Relaxed structures: amorphous P5S85Se10

A learned potential made each cell by melting and quenching, and DFT then relaxed it at 0 K.

A cell of the glass, with its volume free (P4S83Se10), relaxed in r2SCAN+rVV10:
97
Lattice="13.8347 0 0 0 13.8347 0 0 0 13.8347" pbc="T T T"
Se 7.453 10.968 0.014
S 3.961 5.678 0.114
S 9.138 4.774 0.277
S 7.545 5.905 0.63
S 2.651 2.794 0.866
S 2.023 5.876 0.851
S 9.414 10.618 0.923
S 11.413 13.23 0.882
S 4.492 3.972 1.032
P 13.189 0.545 1.17
S 10.847 5.553 1.223
S 6.793 12.71 1.34
P 4.746 12.871 1.629
S 10.519 2.169 1.871
S 9.298 8.805 1.929
S 0.934 13.555 1.895
S 10.167 0.197 2.312
S 12.532 2.208 2.314
S 3.689 11.225 2.478
S 4.562 0.698 2.603
S 6.129 8.772 2.569
S 12.402 9.864 2.934
S 13.725 6.047 3.329
S 7 3.174 3.436
S 5.29 7.294 3.547
S 8.032 9.149 3.453
S 0.445 10.281 3.608
S 8.168 4.658 4.02
S 11.03 10.908 4.112
S 7.873 1.329 4.24
Se 1.626 7.082 4.296
Se 3.407 3.92 4.36
S 3.846 11.45 4.486
S 10.818 7.029 4.614
S 12.321 5.626 4.739
S 0.739 8.912 5.123
S 9.557 1.814 5.177
S 1.48 13.714 5.197
Se 13.11 13.804 5.186
S 5.261 10.12 5.283
S 4.465 8.315 5.361
S 1.641 3.151 5.451
S 4.408 4.997 6.039
P 7.62 5.139 6.1
P 10.981 10.295 6.108
S 10.814 8.165 6.326
S 2.121 1.398 6.392
S 7.473 7.012 6.434
S 5.99 3.863 6.665
S 7.397 12.961 6.672
S 12.931 10.846 6.864
S 9.019 2.344 7.133
S 12.547 12.845 7.091
S 9.25 4.371 7.205
S 5.449 13.339 7.248
S 12.489 4.385 8.291
S 8.444 12.264 8.268
S 8.163 10.227 8.42
S 13.53 2.669 8.559
Se 5.456 1.136 8.716
Se 4.131 8.169 8.854
S 1.644 3.215 9.065
S 13.103 8.014 9.157
S 4.925 10.178 9.295
S 11.3 8.99 9.444
S 11.817 10.93 9.827
S 2.251 13.76 9.753
S 7.424 5.966 9.928
S 6.836 9.98 9.972
S 7.518 3.965 10.138
S 11.883 5.155 10.1
S 0.623 12.595 10.166
S 10.352 0.584 10.497
S 13.326 6.567 10.568
S 5.321 13.807 10.646
Se 2.089 1.93 10.77
S 4.15 7.235 10.875
S 5.834 3.398 11.265
S 1.314 11.035 11.274
Se 8.784 6.949 11.407
S 9.699 12.707 11.439
S 6.96 0.398 11.704
S 11.352 11.534 11.744
S 10.498 1.942 12.039
S 2.947 8.335 12.095
S 12.445 2.506 12.301
S 4.669 11.27 12.589
S 6.478 2.187 12.738
S 13.635 0.979 13.001
S 7.561 7.545 13.064
Se 11.636 8.396 13.245
S 4.216 9.393 13.338
S 11.974 6.225 13.489
Se 0.521 10.983 13.469
S 3.684 12.758 13.598
S 1.454 4.127 13.751
S 13.826 8.935 13.786

A cell of the glass, with its volume free (P6S86Se10), relaxed in r2SCAN+rVV10:
102
Lattice="14.0735 0 0 0 14.0735 0 0 0 14.0735" pbc="T T T"
S 4.096 9.569 0.074
S 5.745 3.344 0.203
S 0.873 9.718 0.221
S 12.496 2.698 0.316
S 10.373 13.279 0.371
S 9.169 3.225 0.484
S 5.355 12.511 0.586
S 4.127 6.082 0.676
S 0.519 6.568 0.651
S 9.751 7.468 0.695
S 11.033 9.062 0.979
S 11.051 3.889 1.117
P 4.087 11.1 1.502
P 0.502 8.428 1.713
Se 1.963 11.79 1.732
S 5.466 0.002 1.934
S 3.564 0.776 1.954
S 0.059 5.224 2.078
Se 11.111 0.215 2.222
Se 12.457 8.599 2.609
S 4.853 6.515 2.661
S 1.908 4.715 3.016
Se 6.602 9.356 3.012
S 6.196 5.091 3.065
S 2.571 13.573 3.158
S 1.59 8.341 3.314
S 8.247 10.655 3.263
S 5.028 3.36 3.41
S 4.661 10.512 3.388
S 8.663 2.386 3.484
S 9.422 0.49 3.619
S 9.514 5.476 4.34
S 11.937 3.118 4.457
P 9.874 3.634 4.7
S 13.004 13.107 4.811
S 1.303 4.203 4.861
S 5.455 2.65 5.255
S 1.333 10.989 5.309
S 11.589 11.705 5.343
S 8.648 10.632 5.49
S 6.085 12.554 5.557
S 3.97 7.84 5.665
S 0.801 5.887 6.014
S 0.549 12.744 6.011
S 12.361 2.243 6.303
S 7.291 9.581 6.357
S 9.364 2.821 6.611
Se 4.593 4.076 6.713
Se 0.507 9.496 6.715
S 5.581 11.05 6.709
S 6.926 0.052 6.75
S 6.498 5.11 7.18
S 11.204 11.995 7.348
S 3.311 0.515 7.449
S 1.519 1.544 7.419
P 3.213 7.673 7.414
S 12.375 3.736 7.617
S 10.173 13.73 7.623
S 1.928 5.963 7.709
S 10.212 4.137 7.849
S 10.814 8.235 8.031
S 3.144 12.686 8.123
S 8.177 13.37 8.122
S 2.127 9.305 8.195
S 9.228 7.11 8.633
S 12.562 7.438 8.848
S 4.759 7.707 8.879
S 1.372 2.758 9.051
S 6.889 4.726 9.149
S 12.94 0.381 9.404
S 7.401 2.757 9.353
Se 5.502 1.678 9.787
S 13.351 8.924 9.999
S 3.808 12.823 10.12
P 13.964 1.747 10.269
S 8.252 7.927 10.264
S 3.866 4.998 10.523
S 9.169 11.789 10.612
P 4.355 7.089 10.877
Se 12.609 3.476 10.999
S 1.144 6.323 11.122
Se 0.627 11.988 11.054
S 2.748 11.436 11.173
S 2.532 7.785 11.668
S 6.15 10.243 11.666
Se 7.295 12.164 11.748
S 2.273 4.753 11.781
S 8.374 6.545 11.799
S 10.693 9.277 11.802
S 10.712 11.377 11.844
S 1.177 1.14 11.86
S 5.595 1.102 11.91
S 12.626 8.772 11.933
S 9.126 1.178 12.059
S 9.224 3.217 12.522
S 0.311 13.528 12.609
S 10.816 0.297 12.753
S 13.385 3.924 13.001
S 10.08 6.456 12.957
S 4.441 2.315 13.081
S 6.095 9.425 13.537
S 5.705 5.355 13.747

A cell of the glass, with its volume free (P4S83Se10), relaxed in r2SCAN+rVV10:
97
Lattice="13.849 0 0 0 13.849 0 0 0 13.849" pbc="T T T"
S 9.428 11.256 0.23
S 12.706 11.974 0.35
S 0.869 12.163 0.484
Se 9.898 4.269 0.648
S 4.106 4.073 0.719
Se 8.688 13.226 0.694
S 1.085 1.555 0.791
S 10.262 6.504 0.947
S 4.105 11.61 0.944
S 6.665 5.989 1.137
S 10.671 0.493 1.193
S 4.674 9.704 1.191
S 4.652 5.984 1.332
S 13.299 7.424 1.728
S 7.999 8.833 1.916
S 11.837 12.956 2.003
S 9.431 10.261 2.058
S 7.668 1.903 2.238
S 2.47 1.622 2.252
S 11.414 6.845 2.546
S 5.889 1.027 2.597
S 1.462 4.968 2.795
Se 6.08 9.403 2.903
S 12.535 2.745 3.142
S 0.892 6.996 3.052
S 6.25 12.876 3.309
S 8.199 3.252 3.739
S 2.111 10.712 3.749
Se 13.787 10.713 3.745
S 1.543 0.566 3.863
S 4.75 3.998 4.254
S 7.731 12.897 4.606
P 13.312 3.416 4.747
S 1.466 4.197 4.654
S 3.083 0.065 5.039
S 9.591 2.496 5.038
S 5.584 5.694 5.042
S 2.805 9.355 5.16
S 8.148 8.609 5.391
S 13.297 12.226 5.373
S 12.175 5.061 5.51
S 11.483 8.345 5.538
S 5.243 2.482 5.586
S 9.702 7.469 6.082
S 11.544 11.51 6.064
S 3.522 1.682 6.318
S 13.338 2.146 6.441
S 4.361 6.376 6.546
S 6.885 13.412 6.515
S 7.678 10.056 6.758
S 3.533 10.374 6.754
S 8.653 2.37 6.866
S 12.008 9.7 6.974
S 0.575 6.665 7.311
S 8.518 0.375 7.385
P 12.886 5.137 7.477
S 0.439 3.53 7.608
S 6.575 9.087 8.242
Se 1.757 10.711 8.156
S 1.348 12.815 8.178
S 5.263 5.92 8.332
S 11.525 5.273 8.814
S 5.812 2.643 8.963
S 4.476 4.172 9.13
S 0.855 7.547 9.091
Se 9.057 7.357 9.518
S 2.156 1.659 9.629
S 12.919 1.036 9.718
Se 10.844 11.052 9.662
S 10.914 1.264 9.808
S 2.467 13.549 9.839
S 7.671 9.127 9.914
Se 7.611 3.286 10.137
S 2.09 6.291 10.261
S 4.883 11.045 10.747
S 9.311 12.33 10.72
S 4.031 9.207 10.778
P 11.941 7.945 10.908
S 12.624 10.966 10.893
S 13.656 2.505 11.11
S 10.29 0.093 11.433
S 10.01 7.233 11.489
S 2.125 9.495 11.572
S 5.998 5.74 11.84
S 12.84 6.195 11.927
S 6.627 3.788 12.029
P 1.029 6.361 12.07
S 12.346 9.464 12.322
S 6.24 11.165 12.32
Se 10.385 3.599 12.358
S 12.359 2.387 12.625
S 3.248 4.104 12.736
S 1.259 4.577 13.12
S 7.097 6.867 13.147
Se 1.949 8.085 13.248
S 1.498 13.845 13.326
S 5.569 12.566 13.584

A cell of the glass, with its volume free (P6S86Se10), relaxed in r2SCAN+rVV10:
102
Lattice="14.0306 0 0 0 14.0306 0 0 0 14.0306" pbc="T T T"
S 8.217 8.187 0.159
P 3.217 8.313 0.196
S 10.245 7.845 0.279
S 7.946 3.26 0.6
S 8.862 12.316 0.791
S 11.415 2.071 0.945
S 0.56 3.294 0.915
S 2.602 3.371 0.871
S 1.96 6.632 0.905
S 4.648 13.101 1.142
Se 5.472 1.101 1.296
S 2.632 13.258 1.592
S 7.699 9.361 1.728
S 10.26 11.316 1.675
P 3.074 5.171 1.888
Se 5.145 5.323 2.025
S 3.741 9.307 2.013
S 11.861 12.616 2.039
S 9.133 0.729 2.742
P 11.532 2.637 2.783
S 13.717 7.826 2.847
S 2.014 10.106 2.762
S 12.19 4.558 3.252
S 7.71 7.877 3.253
S 2.625 0.129 3.417
S 5.969 1.34 3.445
S 12.913 11.817 3.443
S 10.412 5.695 3.49
S 11.931 8.558 3.519
S 13.067 1.442 3.634
S 1.964 5.177 3.718
S 7.557 0.08 3.81
S 9.784 2.419 3.894
S 1.183 8.687 3.994
Se 10.004 11.012 4.562
S 11.147 7.088 4.745
S 3.669 12.874 4.7
S 7.835 10.944 4.819
S 3.036 4.044 5.023
S 6.401 4.947 4.995
P 7.345 8.886 5.03
S 5.239 9.409 5.091
S 12.899 1.711 5.673
S 2.329 11.91 5.793
Se 4.471 5.451 5.959
S 11.383 0.541 6.302
S 8.043 7.827 6.458
S 12.257 12.629 6.498
S 2.618 1.071 6.63
S 7.524 2.325 6.584
S 7.559 4.344 6.593
S 13.231 8.901 6.831
S 10.675 11.506 6.779
S 4.736 8.887 6.987
S 1.715 13.524 7.197
S 5.677 1.918 7.502
Se 5.79 13.77 7.617
S 10.744 5.137 7.809
S 13.846 6.065 7.808
S 0.696 7.918 7.835
S 11.716 8.588 8.213
S 5.248 10.402 8.304
P 11.897 6.492 8.548
Se 7.269 9.972 9.059
S 7.325 13.471 9.182
S 1.902 10.695 9.368
S 13.895 10.831 9.56
Se 5.874 6.805 9.731
Se 2.744 12.694 9.746
S 10.701 13.783 9.651
S 3.242 2 9.94
S 3.732 7.573 9.938
S 12.777 13.973 9.889
S 1.239 1.657 10.042
S 2.738 5.824 10.072
S 0.13 3.413 10.156
S 7.999 2.945 10.379
S 8.549 4.899 10.577
S 11.544 6.373 10.64
S 6.873 8.483 10.658
S 10.272 12.272 10.941
S 6.458 13.638 11.073
S 13.523 11.074 11.53
S 9.263 2.012 11.798
S 12.988 3.238 11.81
S 12.604 7.692 11.821
S 4.003 2.072 11.864
P 13.079 13.155 11.856
S 4.661 4.007 11.988
S 2.953 5.14 12.01
S 4.581 10.965 12.008
S 3.262 12.441 11.978
S 6.506 11.9 12.074
S 7.774 5.568 12.346
S 11.112 13.066 12.644
Se 11.228 9.146 12.748
S 0.236 0.001 13.074
S 1.868 9.205 13.16
S 8.122 1.502 13.315
Se 13.697 4.603 13.386
S 4.974 7.784 13.569
S 9.029 4.675 13.794

A cell of the glass, with its volume free (P4S84Se10), relaxed in r2SCAN+rVV10:
98
Lattice="13.9132 0 0 0 13.9132 0 0 0 13.9132" pbc="T T T"
Se 11.049 12.819 0.116
S 3.435 6.743 0.428
S 0.266 5.686 0.461
S 7.89 8.356 0.523
S 8.368 0.773 0.601
Se 7.109 11.676 0.593
S 12.912 11.603 0.702
S 5.64 4.431 0.925
S -0.001 1.382 0.988
S 12.34 6.371 0.985
S 12.795 8.399 0.963
S 3.184 0.125 1.166
S 9.103 5.124 1.601
S 5.014 6.256 1.643
S 10.223 3.421 1.706
S 5.469 11.978 2.023
S 4.139 1.758 2.14
S 8.882 1.916 2.191
S 12.714 11.511 2.7
S 0.631 1.692 2.939
S 2.345 4.537 2.984
S 9.528 12.342 3.124
Se 10.801 10.493 3.171
S 2.435 11.484 3.188
S 0.462 3.628 3.418
S 8.775 5.76 3.54
S 1.81 6.385 3.581
S 9.936 7.425 3.771
S 4.757 1.178 3.948
S 2.52 9.592 3.952
S 6.16 11.918 3.973
S 11.812 0.475 4.097
S 7.078 10.171 4.325
S 11.848 6.884 4.433
S 5.611 8.66 4.406
S 1.382 12.575 4.58
S 9.988 13.466 4.706
S 11.683 2.222 5.105
S 3.214 1.338 5.347
S 4.007 9.475 5.366
S 1.872 6.351 5.662
S 2.805 13.326 5.867
S 3.867 6.345 6.12
Se 13.233 9.474 6.082
S 4.439 4.373 6.273
S 12.117 7.572 6.335
S 8.305 2.637 6.538
S 11.781 11.128 6.453
S 8.042 12.145 6.987
S 11.719 1.659 7.109
Se 8.477 6.016 7.068
S 9.525 4.1 7.349
S 0.057 13.128 7.665
S 6.216 11.564 7.781
S 13.547 1.267 7.855
S 7.512 1.509 8.043
S 6.197 9.594 8.239
S 12.377 11.971 8.232
Se 4.813 4.029 8.407
Se 8.829 13.646 8.394
S 13.022 4.753 8.618
S 4.249 0.494 8.739
S 0.804 5.888 8.802
S 9.833 8.927 8.813
S 7.391 6.432 8.929
S 3.089 11.462 8.944
S 2.901 3.356 9.303
P 8.43 8.099 9.815
Se 11.51 5.662 9.957
S 3.075 9.736 10.108
P 3.511 13.213 10.054
S 2.039 4.983 10.178
S 6.721 9.299 10.239
S 10.54 1.737 10.307
S 1.176 9.282 10.395
S 1.736 0.255 10.746
S 12.034 0.505 10.942
S 6.527 13.358 11.126
S 12.095 8.913 11.44
S 8.866 7.056 11.608
S 6.695 1.437 11.724
Se 11.091 12.566 11.741
S 10.071 3.115 11.753
S 11.631 4.442 11.802
S 5.165 5.375 11.782
S 4.717 12.692 11.762
Se 4.408 7.368 12.441
S 0.357 6.551 12.496
S 0.909 10.14 12.554
S 1.215 13.521 12.594
P 13.35 8.442 12.82
S 2.606 2.799 13.08
S 6.652 4.943 13.12
S 9.429 8.401 13.08
S 2.623 10.08 13.411
S 6.509 1.39 13.732
S 6.494 9.676 13.763
P 1.865 1.23 13.883

A cell of the glass, with its volume free (P6S86Se10), relaxed in r2SCAN+rVV10:
102
Lattice="14.0317 0 0 0 14.0317 0 0 0 14.0317" pbc="T T T"
S 2.045 2.032 0.008
S 4.079 1.388 0.196
S 5.345 5.015 0.466
S 13.088 0.382 0.554
S 9.489 5.431 0.646
Se 12.94 6.911 0.683
S 11.2 8.236 0.697
S 12.114 10.107 0.67
S 0.525 13.001 0.665
S 6.7 3.531 1.02
S 6.522 12.889 1.593
S 5.29 9.246 1.795
S 1.52 2.061 1.985
S 8.26 4.38 1.957
S 4.881 5.976 2.195
S 6.257 7.53 2.249
S 8.981 10.857 2.233
S 8.454 12.865 2.203
S 12.886 3.921 2.306
S 1.392 8.636 2.264
S 0.918 3.979 2.498
S 13.927 7.232 2.623
S 0.841 10.409 3.003
Se 5.308 12.225 3.378
S 3.646 13.639 3.574
S 12.411 12.902 3.84
S 8.149 1.815 3.938
S 4.81 2.618 3.946
S 10.37 6.706 4.041
S 11.969 3.777 4.13
S 8.974 10.285 4.203
S 12.406 0.759 4.515
S 3.333 7.57 4.656
Se 11.121 9.957 4.712
S 6.636 2.938 4.797
Se 8.427 6.004 4.844
S 3.675 9.449 4.841
S 3.975 1.042 4.992
S 11.842 5.646 4.997
S 8.549 0.245 5.202
Se 0.455 1.15 5.28
Se 1.524 10.608 5.362
S 0.324 8.708 5.54
S 11.873 11.804 5.575
S 6.824 8.606 6.314
S 4.188 6.581 6.442
S 9.477 3.195 6.734
S 8.174 7.125 6.729
P 9.009 1.359 6.973
S 4.274 12.17 7.075
S 1.852 4.071 7.394
S 0.433 7.959 7.391
S 5.119 8.065 7.381
S 0.252 1.002 7.463
S 11.241 7.928 7.69
S 1.054 11.278 7.937
S 10.506 0.275 8.001
S 12.508 3.618 8.044
S 7.437 12.992 8.131
S 7.269 1 8.159
P 0.453 3.004 8.167
S 12.883 8.901 8.373
P 2.928 11.818 8.424
S 9.991 10.985 8.779
S 7.035 4.31 8.919
P 9.371 12.785 8.961
S 12.768 5.42 9.147
S 11.016 6.376 9.093
S 5.012 4.025 9.184
S 6.657 10.06 9.464
S 4.11 0.673 9.609
S 2.476 13.511 9.671
S 3.35 10.23 9.788
S 13.045 13.53 10.021
S 0.929 2.762 10.244
S 3.774 6.903 10.274
Se 7.228 8.068 10.266
Se 8.007 3.082 10.462
S 5.137 10.794 10.618
S 4.495 5.044 10.868
S 9.33 13.738 10.874
Se 1.797 7.008 11.19
S 5.257 0.32 11.28
S 13.295 2.342 11.394
S 9.085 8.441 11.402
S 12.737 10.706 11.505
P 13.174 12.739 11.772
S 8.132 4.727 12.015
S 11.35 4.969 12.033
S 8.055 12.645 12.013
S 5.07 1.942 12.559
S 13.046 3.978 12.628
S 1.05 13.007 12.698
S 9.322 11.302 13.036
P 9.768 4.05 13.106
S 8.484 9.47 13.079
S 13.509 9.942 13.243
S 2.328 7.474 13.296
S 2.923 9.43 13.38
S 11.832 13.331 13.362
S 9.916 2.181 13.497
Se 5.114 9.481 13.601
